Relaxed structures from a DFT study of B on As's site in GaAs (F-43m)

They can include metastable forms, forms that only their symmetry keeps from distorting, and reference structures, such as a clean host or a free molecule. Many lattices were held, and may come from another functional. Learned potentials proposed many of the starting structures, and made any amorphous part.

A supercell with the defect (107 As, 1 B and 108 Ga atoms, charge -2), relaxed in r2SCAN:
216
Lattice="0 0 -17.0037 17.0042 0 0 0 -17.0043 0" pbc="T T T"
Ga 5.629 -16.999 -17
Ga 2.839 -14.21 -16.999
Ga 17 -5.628 -17
Ga 14.21 -2.839 -16.999
As 1.39 -15.636 -15.637
As 7.08 -15.591 -15.591
As 12.762 -15.592 -15.591
As 4.247 -12.758 -15.591
As 9.92 -12.755 -15.589
As 15.592 -12.762 -15.591
As 1.417 -9.919 -15.591
As 7.082 -9.917 -15.589
As 12.755 -9.92 -15.589
As 4.245 -7.074 -15.592
As 9.917 -7.082 -15.589
As 15.591 -7.08 -15.591
As 1.442 -4.199 -15.639
As 7.074 -4.245 -15.592
As 12.758 -4.247 -15.591
As 4.199 -1.442 -15.639
As 9.919 -1.417 -15.591
As 15.636 -1.389 -15.637
Ga 2.838 -16.999 -14.209
Ga 0.02 -14.206 -14.204
Ga 5.666 -14.173 -14.172
Ga 11.343 -14.178 -14.177
Ga 2.833 -11.341 -14.175
Ga 8.501 -11.337 -14.174
Ga 14.178 -11.343 -14.177
Ga 0 -8.497 -14.175
Ga 5.659 -8.494 -14.178
Ga 11.337 -8.501 -14.174
Ga 8.494 -5.659 -14.178
Ga 14.173 -5.666 -14.172
Ga 2.812 -5.631 -14.207
Ga 5.631 -2.813 -14.207
Ga 11.341 -2.833 -14.175
Ga 16.999 -2.838 -14.209
Ga 8.497 0 -14.175
Ga 14.206 -0.02 -14.204
As 4.247 -15.591 -12.758
As 9.92 -15.589 -12.755
As 15.592 -15.592 -12.762
As 1.414 -12.764 -12.764
As 7.085 -12.753 -12.753
As 12.756 -12.756 -12.755
As 4.249 -9.917 -12.756
As 9.919 -9.919 -12.754
As 15.589 -9.92 -12.755
As 1.419 -7.073 -12.765
As 7.082 -7.082 -12.756
As 12.753 -7.085 -12.753
As 4.245 -4.245 -12.764
As 9.917 -4.249 -12.756
As 15.591 -4.247 -12.758
As 1.416 -1.416 -12.773
As 7.072 -1.419 -12.765
As 12.764 -1.414 -12.764
Ga 2.833 -14.175 -11.34
Ga 8.502 -14.174 -11.336
Ga 14.179 -14.178 -11.342
Ga 0.004 -11.343 -11.342
Ga 5.664 -11.337 -11.337
Ga 11.339 -11.339 -11.338
Ga 2.829 -8.495 -11.343
Ga 8.499 -8.499 -11.339
Ga 14.174 -8.502 -11.336
Ga 0.001 -5.663 -11.341
Ga 5.659 -5.659 -11.344
Ga 11.337 -5.664 -11.337
Ga 2.826 -2.826 -11.348
Ga 8.495 -2.829 -11.343
Ga 14.175 -2.833 -11.341
Ga 0.008 -0.008 -11.347
Ga 5.663 -0.001 -11.341
Ga 11.343 -0.004 -11.341
As 1.417 -15.591 -9.919
As 7.083 -15.589 -9.918
As 12.756 -15.59 -9.919
As 4.249 -12.755 -9.918
As 9.92 -12.754 -9.918
As 15.59 -12.756 -9.919
As 1.417 -9.919 -9.919
As 7.084 -9.919 -9.919
As 12.755 -9.92 -9.919
As 4.249 -7.082 -9.921
As 9.919 -7.084 -9.919
As 15.589 -7.083 -9.918
As 1.417 -4.247 -9.919
As 7.082 -4.249 -9.921
As 12.755 -4.249 -9.918
As 4.247 -1.417 -9.919
As 9.919 -1.417 -9.919
As 15.591 -1.417 -9.919
Ga 0.001 -14.177 -8.495
Ga 5.661 -14.178 -8.495
Ga 11.338 -14.174 -8.5
Ga 2.83 -11.343 -8.495
Ga 8.5 -11.339 -8.499
Ga 14.174 -11.338 -8.5
Ga 0.004 -8.496 -8.495
Ga 5.664 -8.501 -8.501
Ga 11.339 -8.5 -8.499
Ga 2.833 -5.663 -8.497
Ga 8.501 -5.664 -8.501
Ga 14.178 -5.661 -8.495
Ga 0.008 -2.827 -8.489
Ga 5.663 -2.833 -8.497
Ga 11.343 -2.83 -8.495
Ga 2.827 -0.008 -8.489
Ga 8.496 -0.004 -8.495
Ga 14.177 -0.001 -8.495
As 4.247 -15.592 -7.076
As 9.919 -15.59 -7.082
As 15.593 -15.593 -7.078
As 1.421 -12.766 -7.073
As 7.083 -12.756 -7.082
As 12.755 -12.755 -7.083
As 4.249 -9.92 -7.083
As 9.92 -9.92 -7.084
As 15.59 -9.919 -7.082
As 1.414 -7.073 -7.074
As 7.085 -7.085 -7.085
As 12.756 -7.083 -7.082
As 4.247 -4.247 -7.08
As 9.92 -4.249 -7.083
As 15.592 -4.247 -7.076
As 1.417 -1.417 -7.065
As 7.074 -1.414 -7.074
As 12.765 -1.421 -7.073
Ga 8.496 -14.178 -5.66
Ga 14.175 -14.175 -5.663
Ga 0.002 -11.343 -5.661
Ga 5.661 -11.343 -5.66
Ga 11.338 -11.338 -5.664
Ga 2.834 -8.497 -5.663
Ga 8.502 -8.502 -5.664
Ga 14.178 -8.496 -5.66
Ga 5.666 -5.666 -5.665
Ga 11.343 -5.661 -5.66
Ga 8.498 -2.834 -5.663
Ga 11.343 -0.001 -5.661
Ga 17.002 -17.002 -5.625
Ga 2.815 -14.206 -5.632
Ga 0.02 -5.633 -5.632
Ga 2.839 -2.839 -5.628
Ga 14.206 -2.816 -5.632
Ga 5.633 -0.02 -5.633
As 1.447 -15.639 -4.199
As 7.076 -15.592 -4.247
As 12.76 -15.593 -4.245
As 4.247 -12.763 -4.247
As 9.919 -12.756 -4.248
As 15.593 -12.76 -4.245
As 1.417 -9.919 -4.247
As 7.083 -9.92 -4.249
As 12.756 -9.919 -4.248
As 4.247 -7.08 -4.247
As 9.92 -7.083 -4.249
As 15.592 -7.076 -4.247
As 1.389 -4.2 -4.201
As 7.08 -4.247 -4.247
As 12.762 -4.247 -4.246
As 4.201 -1.389 -4.202
As 9.919 -1.417 -4.247
As 15.638 -1.447 -4.2
Ga 14.212 -17.002 -2.836
Ga 5.633 -14.206 -2.814
Ga 11.343 -14.177 -2.832
Ga 17.002 -14.213 -2.836
Ga 2.827 -11.349 -2.826
Ga 8.496 -11.343 -2.83
Ga 14.177 -11.343 -2.832
Ga 0.008 -8.491 -2.826
Ga 5.663 -8.497 -2.834
Ga 11.343 -8.496 -2.83
Ga 8.497 -5.663 -2.833
Ga 2.838 -5.628 -2.839
Ga 14.206 -5.633 -2.814
Ga 5.629 -2.838 -2.839
Ga 11.349 -2.827 -2.826
Ga 8.491 -0.008 -2.826
Ga 0.215 -2.62 -2.617
Ga 2.622 -0.216 -2.617
As 4.201 -15.636 -1.444
As 9.919 -15.591 -1.417
As 15.639 -15.639 -1.387
As 1.417 -12.773 -1.417
As 7.074 -12.765 -1.42
As 12.765 -12.766 -1.413
As 4.247 -9.919 -1.417
As 9.919 -9.919 -1.417
As 15.591 -9.919 -1.417
As 1.416 -7.065 -1.418
As 7.073 -7.073 -1.415
As 12.764 -7.074 -1.42
As 4.199 -4.199 -1.392
As 9.919 -4.247 -1.417
As 15.636 -4.201 -1.444
B 1.414 -1.413 -1.42
As 7.065 -1.416 -1.418
As 12.773 -1.417 -1.417
Ga 2.616 -2.616 -0.217
Ga 0.217 -0.216 -0.212
Ga 8.497 -14.175 0
Ga 14.206 -14.206 -0.019
Ga 0.008 -11.349 -0.007
Ga 5.663 -11.341 -0.001
Ga 11.343 -11.343 -0.004
Ga 2.826 -8.49 -0.008
Ga 8.495 -8.495 -0.005
Ga 14.175 -8.497 0
Ga 11.341 -5.663 -0.001
Ga 5.631 -5.631 -0.022
Ga 8.49 -2.826 -0.008
Ga 11.349 -0.008 -0.007

A supercell with the defect (108 As, 1 B and 107 Ga atoms), relaxed in r2SCAN:
216
Lattice="0 0 -17.0037 17.0042 0 0 0 -17.0043 0" pbc="T T T"
Ga 14.234 -14.234 -16.993
Ga 2.772 -2.772 -16.993
B 0.003 -0.003 -17.001
As 1.253 -15.75 -15.75
As 15.749 -1.254 -15.75
As 7.083 -15.588 -15.587
As 12.754 -15.587 -15.588
As 4.207 -12.797 -15.598
As 9.921 -12.756 -15.588
As 15.587 -12.754 -15.588
As 1.416 -9.921 -15.587
As 7.075 -9.929 -15.592
As 12.755 -9.921 -15.588
As 4.248 -7.083 -15.588
As 9.929 -7.075 -15.592
As 15.587 -7.083 -15.587
As 1.416 -4.249 -15.588
As 7.083 -4.248 -15.588
As 12.797 -4.207 -15.598
As 4.249 -1.416 -15.588
As 9.921 -1.416 -15.587
Ga 14.233 -16.992 -14.232
Ga 5.655 -14.176 -14.175
Ga 11.337 -14.17 -14.17
Ga 16.992 -14.233 -14.232
Ga 2.829 -11.35 -14.175
Ga 8.5 -11.338 -14.173
Ga 14.17 -11.337 -14.17
Ga 0 -8.502 -14.173
Ga 5.667 -8.505 -14.173
Ga 11.338 -8.5 -14.173
Ga 2.834 -5.667 -14.17
Ga 8.505 -5.667 -14.173
Ga 14.175 -5.655 -14.175
Ga 0.01 -2.772 -14.232
Ga 5.667 -2.834 -14.17
Ga 11.35 -2.829 -14.175
Ga 2.772 -0.01 -14.232
Ga 8.502 0 -14.173
As 4.207 -15.598 -12.797
As 9.921 -15.588 -12.755
As 15.587 -15.588 -12.754
As 1.406 -12.797 -12.797
As 7.08 -12.758 -12.758
As 12.753 -12.753 -12.753
As 4.246 -9.924 -12.758
As 9.919 -9.919 -12.755
As 15.588 -9.921 -12.756
As 1.416 -7.083 -12.756
As 7.085 -7.085 -12.755
As 12.758 -7.08 -12.758
As 4.251 -4.251 -12.753
As 9.924 -4.246 -12.758
As 15.598 -4.207 -12.797
As 1.416 -1.416 -12.755
As 7.083 -1.416 -12.756
As 12.797 -1.406 -12.797
Ga 0 -11.361 -11.361
Ga 0 -5.644 -11.36
Ga 5.644 0 -11.36
Ga 11.361 0 -11.36
Ga 2.829 -14.176 -11.349
Ga 8.5 -14.173 -11.337
Ga 14.17 -14.17 -11.337
Ga 5.666 -11.338 -11.338
Ga 11.336 -11.336 -11.336
Ga 2.831 -8.505 -11.338
Ga 8.502 -8.502 -11.337
Ga 14.173 -8.5 -11.337
Ga 5.668 -5.668 -11.336
Ga 11.338 -5.666 -11.338
Ga 2.834 -2.834 -11.337
Ga 8.505 -2.831 -11.338
Ga 14.176 -2.829 -11.349
Ga 0 0 -11.338
As 1.416 -15.588 -9.921
As 7.075 -15.592 -9.929
As 12.755 -15.588 -9.921
As 4.246 -12.758 -9.925
As 9.919 -12.755 -9.919
As 15.588 -12.755 -9.921
As 1.412 -9.929 -9.929
As 7.084 -9.92 -9.92
As 12.755 -9.919 -9.919
As 4.248 -7.085 -9.919
As 9.92 -7.084 -9.92
As 15.592 -7.075 -9.929
As 1.416 -4.248 -9.921
As 7.085 -4.249 -9.919
As 12.758 -4.246 -9.924
As 4.248 -1.416 -9.921
As 9.929 -1.412 -9.929
As 15.587 -1.417 -9.921
Ga 0 -14.173 -8.502
Ga 5.667 -14.173 -8.504
Ga 11.338 -14.173 -8.499
Ga 2.831 -11.338 -8.504
Ga 8.502 -11.337 -8.502
Ga 14.173 -11.338 -8.499
Ga 0 -8.502 -8.502
Ga 5.667 -8.502 -8.502
Ga 11.337 -8.502 -8.502
Ga 2.831 -5.666 -8.499
Ga 8.502 -5.667 -8.502
Ga 14.173 -5.667 -8.504
Ga 0 -2.831 -8.502
Ga 5.666 -2.831 -8.499
Ga 11.338 -2.831 -8.504
Ga 2.831 0 -8.502
Ga 8.502 0 -8.502
Ga 14.173 0 -8.502
As 4.248 -15.588 -7.084
As 9.929 -15.592 -7.075
As 15.587 -15.587 -7.083
As 1.416 -12.756 -7.084
As 7.085 -12.755 -7.085
As 12.758 -12.758 -7.08
As 4.248 -9.919 -7.085
As 9.92 -9.92 -7.084
As 15.592 -9.929 -7.075
As 1.412 -7.075 -7.075
As 7.084 -7.084 -7.084
As 12.755 -7.085 -7.085
As 4.246 -4.246 -7.08
As 9.919 -4.248 -7.085
As 15.588 -4.249 -7.083
As 1.416 -1.416 -7.083
As 7.075 -1.412 -7.075
As 12.755 -1.416 -7.084
Ga 2.834 -14.17 -5.667
Ga 8.505 -14.173 -5.666
Ga 14.176 -14.176 -5.654
Ga 5.669 -11.336 -5.668
Ga 11.339 -11.338 -5.666
Ga 2.831 -8.5 -5.666
Ga 8.502 -8.502 -5.667
Ga 14.173 -8.505 -5.666
Ga 5.666 -5.666 -5.666
Ga 11.336 -5.668 -5.668
Ga 2.829 -2.829 -5.654
Ga 8.5 -2.831 -5.666
Ga 14.17 -2.834 -5.667
Ga 0 0 -5.666
Ga 0 -11.361 -5.643
Ga 0 -5.643 -5.643
Ga 5.643 0 -5.643
Ga 11.361 0 -5.643
As 4.251 -12.753 -4.251
As 12.753 -4.251 -4.251
As 1.416 -15.587 -4.25
As 7.083 -15.588 -4.249
As 12.797 -15.599 -4.207
As 9.924 -12.758 -4.247
As 15.599 -12.797 -4.207
As 1.416 -9.921 -4.249
As 7.085 -9.919 -4.249
As 12.758 -9.924 -4.247
As 4.246 -7.08 -4.247
As 9.919 -7.085 -4.249
As 15.588 -7.083 -4.249
As 1.406 -4.207 -4.207
As 7.08 -4.246 -4.247
As 4.207 -1.405 -4.207
As 9.92 -1.416 -4.249
As 15.587 -1.416 -4.25
Ga 2.772 -16.992 -2.771
Ga 0.011 -14.234 -2.771
Ga 5.667 -14.17 -2.834
Ga 11.35 -14.176 -2.829
Ga 14.176 -11.35 -2.829
Ga 2.834 -11.337 -2.834
Ga 8.505 -11.338 -2.831
Ga 0 -8.502 -2.831
Ga 5.667 -8.5 -2.831
Ga 11.338 -8.505 -2.831
Ga 2.829 -5.655 -2.829
Ga 8.5 -5.667 -2.831
Ga 14.17 -5.667 -2.834
Ga 5.655 -2.828 -2.829
Ga 11.337 -2.834 -2.834
Ga 16.992 -2.772 -2.771
Ga 8.502 0 -2.831
Ga 14.234 -0.011 -2.771
As 4.25 -15.588 -1.417
As 9.921 -15.587 -1.417
As 1.416 -12.754 -1.417
As 7.083 -12.755 -1.416
As 12.797 -12.797 -1.406
As 4.248 -9.921 -1.416
As 9.929 -9.929 -1.412
As 15.587 -9.921 -1.417
As 1.417 -7.083 -1.417
As 7.075 -7.075 -1.413
As 12.755 -7.083 -1.416
As 4.207 -4.207 -1.407
As 9.92 -4.249 -1.416
As 15.588 -4.25 -1.417
As 7.083 -1.416 -1.417
As 12.754 -1.416 -1.417
As 15.752 -15.752 -1.252
As 1.254 -1.254 -1.255
Ga 2.772 -14.233 -0.012
Ga 8.502 -14.173 0
Ga 5.643 -11.361 0
Ga 11.361 -11.361 0
Ga 0 -11.338 0
Ga 2.831 -8.502 0
Ga 8.502 -8.502 0
Ga 14.173 -8.502 0
Ga 0.001 -5.666 0
Ga 5.644 -5.644 0
Ga 11.361 -5.643 0
Ga 8.502 -2.831 0
Ga 14.233 -2.772 -0.012
Ga 5.666 0 0
Ga 11.338 0 0
